Relaxed structures: Ibam SiS2(010) on I4/mmm Cs2HgO2(001)

5 cells of SiS2(010) on 8 of Cs2HgO2(001), with [201] along [1-10]; the film is strained by −0.2% and −1.2% in the plane and +1.3% along its normal. The learned potential PET-MAD placed the film on the substrate, for up to three pairs of terminations. DFT then relaxed up to 6 Å on each side of the interface, with the rest of the substrate held and the rest of the film rigid, and the same atoms of each slab alone.

The interface (48 Cs, 24 Hg, 48 O, 80 S and 40 Si atoms), relaxed in r2SCAN+rVV10:
240
Lattice="8.7154 8.7154 0 -8.7154 8.7154 0 0 0 53.76" pbc="T T F"
Cs -2.174 2.185 6.984
Cs 2.184 2.185 6.984
Cs -6.531 6.543 6.984
Cs -2.173 6.543 6.984
Cs 2.184 6.543 6.984
Cs 6.542 6.543 6.984
Cs -2.173 10.9 6.984
Cs 2.184 10.9 6.984
O 0.009 0.009 7.542
O -4.349 4.367 7.542
O 0.009 4.367 7.542
O 4.367 4.367 7.542
O -4.349 8.725 7.542
O 0.009 8.725 7.542
O 4.367 8.725 7.542
O 0.009 13.082 7.542
Hg 0.004 0.004 9.507
Hg -4.354 4.362 9.507
Hg 0.004 4.362 9.507
Hg 4.362 4.362 9.507
Hg -4.354 8.72 9.507
Hg 0.004 8.72 9.507
Hg 4.361 8.72 9.507
Hg 0.004 13.078 9.507
O 0 0 11.475
O -4.358 4.358 11.475
O 0 4.358 11.475
O 4.358 4.358 11.475
O -4.358 8.715 11.475
O 0 8.715 11.475
O 4.358 8.715 11.475
O 0 13.073 11.475
Cs -2.179 2.179 11.888
Cs 2.179 2.179 11.888
Cs -6.537 6.537 11.888
Cs -2.179 6.537 11.888
Cs 2.179 6.537 11.888
Cs 6.537 6.537 11.888
Cs -2.179 10.894 11.888
Cs 2.179 10.894 11.888
Cs 0 0 14.384
Cs -4.358 4.358 14.384
Cs 0 4.358 14.384
Cs 4.358 4.358 14.384
Cs -4.358 8.715 14.384
Cs 0 8.715 14.384
Cs 4.358 8.715 14.384
Cs 0 13.073 14.384
O -2.179 2.179 14.798
O 2.179 2.179 14.798
O -6.537 6.537 14.798
O -2.179 6.537 14.798
O 2.179 6.537 14.798
O 6.537 6.537 14.798
O -2.179 10.894 14.798
O 2.179 10.894 14.798
Hg -2.179 2.179 16.781
Hg 2.179 2.179 16.781
Hg -6.537 6.537 16.781
Hg -2.179 6.537 16.781
Hg 2.179 6.537 16.781
Hg 6.537 6.537 16.781
Hg -2.179 10.894 16.781
Hg 2.179 10.894 16.781
O -2.179 2.179 18.765
O 2.179 2.179 18.765
O -6.537 6.537 18.765
O -2.179 6.537 18.765
O 2.179 6.537 18.765
O 6.537 6.537 18.765
O -2.179 10.894 18.765
O 2.179 10.894 18.765
Cs 0 0 19.178
Cs -4.358 4.358 19.178
Cs 0 4.358 19.178
Cs 4.358 4.358 19.178
Cs -4.358 8.715 19.178
Cs 0 8.715 19.178
Cs 4.358 8.715 19.178
Cs 0 13.073 19.178
Cs -2.179 2.179 21.674
Cs 2.179 2.179 21.674
Cs -6.537 6.537 21.674
Cs -2.179 6.537 21.674
Cs 2.179 6.537 21.674
Cs 6.537 6.537 21.674
Cs -2.179 10.894 21.674
Cs 2.179 10.894 21.674
O -4.358 4.363 22.087
O 0.005 4.361 22.092
O 4.357 4.364 22.09
O -8.71 8.713 22.09
O -4.359 8.714 22.091
O 0.005 8.714 22.087
O 4.355 8.714 22.091
O 0.006 13.077 22.093
Hg 0.015 4.365 24.059
Hg 4.335 4.371 24.057
Hg -8.7 8.7 24.057
Hg -4.381 8.706 24.058
Hg 0.014 8.699 24.054
Hg 4.342 8.687 24.058
Hg 0.008 13.1 24.06
Hg 4.336 13.087 24.054
O 0.012 4.361 26.023
O 4.323 4.367 26.021
O -4.393 8.707 26.022
O 0.012 8.696 26.017
O 4.341 8.673 26.022
O -0.002 13.11 26.023
O 4.324 13.086 26.017
O 0.013 17.414 26.02
Cs -2.187 10.895 26.401
Cs 6.524 10.877 26.401
Cs -2.187 6.529 26.51
Cs 2.17 10.892 26.517
Cs 2.169 2.176 26.574
Cs -6.541 6.546 26.649
Cs 2.166 6.521 26.646
Cs 6.53 6.53 26.571
S 1.384 4.192 29.895
S 4.735 5.429 29.935
S -3.844 5.856 29.932
S -0.524 7.224 29.931
S -5.751 8.888 29.896
S -0.387 16.37 29.934
S 3.141 9.397 29.952
S 6.482 10.746 30.037
S -2.135 11.052 30.034
S 1.206 12.399 29.95
Si 3.046 4.812 31.081
Si 0.435 5.698 31.073
Si -2.184 6.54 31.089
Si -4.803 7.382 31.073
Si -7.414 8.268 31.081
Si 7.413 9.168 31.126
Si 4.794 10.047 31.134
Si 2.173 10.898 31.12
Si -0.448 11.75 31.132
Si -3.065 12.629 31.125
S 0.395 1.093 32.245
S -1.222 5.017 32.227
S 2.113 6.362 32.21
S -6.481 6.718 32.209
S -3.145 8.064 32.227
S 5.731 8.488 32.248
S -4.762 11.986 32.244
S -1.384 13.309 32.248
S 0.508 10.222 32.269
S 3.836 11.574 32.271
S -2.115 2.385 34.78
S 1.234 3.721 34.775
S -3.995 5.464 34.775
S 4.858 5.872 34.78
S -0.372 7.615 34.78
S 2.977 8.95 34.775
S -5.601 9.358 34.78
S -2.252 10.694 34.775
S 1.371 12.844 34.78
S -0.509 15.923 34.775
Si 2.175 2.183 35.912
Si -0.439 3.056 35.913
Si -3.055 3.926 35.912
Si 6.533 6.542 35.913
Si 3.918 7.412 35.912
Si 1.304 8.285 35.913
Si -1.312 9.155 35.912
Si -3.925 10.028 35.913
Si 3.047 13.514 35.913
Si 0.432 14.385 35.912
S -1.379 4.595 37.046
S 5.593 8.082 37.046
S 0.364 9.825 37.046
S -4.866 11.568 37.046
S 2.107 15.054 37.046
S 0.5 1.52 37.052
S 2.243 6.749 37.052
S -2.986 8.492 37.052
S 3.986 11.978 37.052
S -1.243 13.722 37.052
S 1.371 4.129 39.587
S 4.72 5.464 39.582
S -3.858 5.872 39.587
S -0.509 7.207 39.582
S -5.738 8.95 39.582
S 3.114 9.358 39.587
S 6.463 10.694 39.582
S -2.115 11.101 39.587
S 1.234 12.437 39.582
S -0.372 16.33 39.587
Si 3.047 4.799 40.72
Si 0.431 5.669 40.719
Si -2.182 6.542 40.72
Si -4.798 7.412 40.719
Si -7.412 8.285 40.72
Si 7.404 9.155 40.719
Si 4.79 10.028 40.72
Si 2.174 10.899 40.719
Si -0.439 11.771 40.72
Si -3.055 12.642 40.719
S 0.364 1.109 41.853
S -1.243 5.006 41.859
S 2.107 6.338 41.853
S -6.473 6.749 41.859
S -3.123 8.082 41.853
S 5.729 8.492 41.859
S 0.5 10.235 41.859
S 3.85 11.568 41.853
S -4.729 11.978 41.859
S -1.38 13.311 41.853
S -2.11 2.395 44.467
S 1.235 3.716 44.461
S -3.994 5.459 44.461
S 4.862 5.881 44.467
S -0.367 7.624 44.467
S 2.978 8.945 44.461
S -5.596 9.367 44.467
S -2.251 10.688 44.461
S 1.376 12.854 44.467
S -0.508 15.917 44.461
Si 2.178 2.187 45.609
Si -0.437 3.058 45.608
Si -3.051 3.93 45.609
Si 6.536 6.544 45.608
Si 3.921 7.416 45.609
Si 1.306 8.287 45.608
Si -1.308 9.159 45.609
Si -3.923 10.03 45.608
Si 3.05 13.516 45.608
Si 0.435 14.389 45.609
S 0.508 1.539 46.767
S -1.382 4.578 46.767
S 2.251 6.769 46.767
S 5.59 8.064 46.767
S -2.978 8.511 46.767
S 0.361 9.807 46.767
S -4.869 11.55 46.767
S 3.994 11.998 46.767
S -1.235 13.741 46.767
S 2.104 15.036 46.767

The strained slab of Ibam SiS2(010) alone (80 S and 40 Si atoms), relaxed in r2SCAN+rVV10:
120
Lattice="8.7154 8.7154 0 -8.7154 8.7154 0 0 0 30.24" pbc="T T F"
S 1.377 4.146 6.668
S 4.717 5.442 6.669
S -3.851 5.889 6.668
S -0.513 7.184 6.669
S -5.742 8.928 6.67
S 3.122 9.375 6.669
S 6.46 10.673 6.668
S -2.108 11.119 6.67
S 1.23 12.415 6.669
S -0.364 16.349 6.667
Si 3.047 4.794 7.827
Si 0.434 5.666 7.828
Si -2.181 6.536 7.828
Si -4.796 7.408 7.827
Si -7.411 8.281 7.827
Si 7.406 9.154 7.826
Si 4.791 10.026 7.826
Si 2.177 10.895 7.828
Si -0.438 11.768 7.829
Si -3.052 12.639 7.829
S 0.362 1.095 8.974
S -1.239 5.004 8.972
S 2.107 6.325 8.974
S -6.468 6.747 8.971
S -3.124 8.066 8.974
S 5.733 8.492 8.969
S 0.505 10.234 8.972
S 3.848 11.554 8.974
S -4.723 11.98 8.973
S -1.38 13.298 8.975
S -2.115 2.384 11.586
S 1.234 3.72 11.581
S -3.995 5.463 11.581
S 4.858 5.87 11.586
S -0.371 7.613 11.586
S 2.978 8.949 11.581
S -5.601 9.356 11.586
S -2.252 10.692 11.581
S 1.372 12.842 11.586
S -0.509 15.921 11.581
Si 2.175 2.182 12.718
Si -0.439 3.054 12.719
Si -3.054 3.925 12.718
Si 6.533 6.54 12.719
Si 3.918 7.411 12.718
Si 1.304 8.283 12.719
Si -1.311 9.154 12.718
Si -3.925 10.027 12.719
Si 3.047 13.513 12.719
Si 0.432 14.383 12.718
S 0.5 1.518 13.858
S -1.379 4.594 13.852
S 2.243 6.748 13.858
S 5.593 8.08 13.852
S -2.986 8.491 13.858
S 0.364 9.823 13.852
S -4.866 11.566 13.852
S 3.986 11.977 13.858
S -1.243 13.72 13.858
S 2.107 15.052 13.852
S 1.372 4.127 16.393
S 4.721 5.463 16.388
S -3.858 5.87 16.393
S -0.509 7.206 16.388
S -5.738 8.949 16.388
S 3.115 9.356 16.393
S 6.464 10.692 16.388
S -2.115 11.099 16.393
S 1.234 12.435 16.388
S -0.371 16.328 16.393
Si 3.047 4.797 17.526
Si 0.432 5.668 17.525
Si -2.182 6.54 17.526
Si -4.798 7.411 17.525
Si -7.411 8.283 17.526
Si 7.404 9.154 17.525
Si 4.79 10.027 17.526
Si 2.175 10.897 17.525
Si -0.439 11.77 17.526
Si -3.054 12.64 17.525
S 0.364 1.108 18.659
S -1.243 5.005 18.665
S 2.107 6.337 18.659
S -6.472 6.748 18.665
S -3.122 8.08 18.659
S 5.729 8.491 18.665
S 0.5 10.234 18.665
S 3.85 11.566 18.659
S -4.729 11.977 18.665
S -1.379 13.309 18.659
S -2.11 2.394 21.274
S 1.235 3.714 21.267
S -3.994 5.457 21.267
S 4.863 5.88 21.274
S -0.367 7.623 21.274
S 2.978 8.943 21.267
S -5.596 9.366 21.274
S -2.251 10.686 21.267
S 1.377 12.852 21.274
S -0.508 15.915 21.267
Si 2.178 2.186 22.415
Si -0.436 3.056 22.414
Si -3.051 3.929 22.415
Si 6.536 6.542 22.414
Si 3.921 7.415 22.415
Si 1.307 8.285 22.414
Si -1.308 9.158 22.415
Si -3.923 10.028 22.414
Si 3.05 13.514 22.414
Si 0.435 14.387 22.415
S 0.508 1.538 23.573
S -1.382 4.576 23.573
S 2.251 6.767 23.573
S 5.59 8.062 23.573
S -2.978 8.51 23.573
S 0.361 9.805 23.573
S -4.868 11.548 23.573
S 3.994 11.996 23.573
S -1.235 13.739 23.573
S 2.104 15.034 23.573
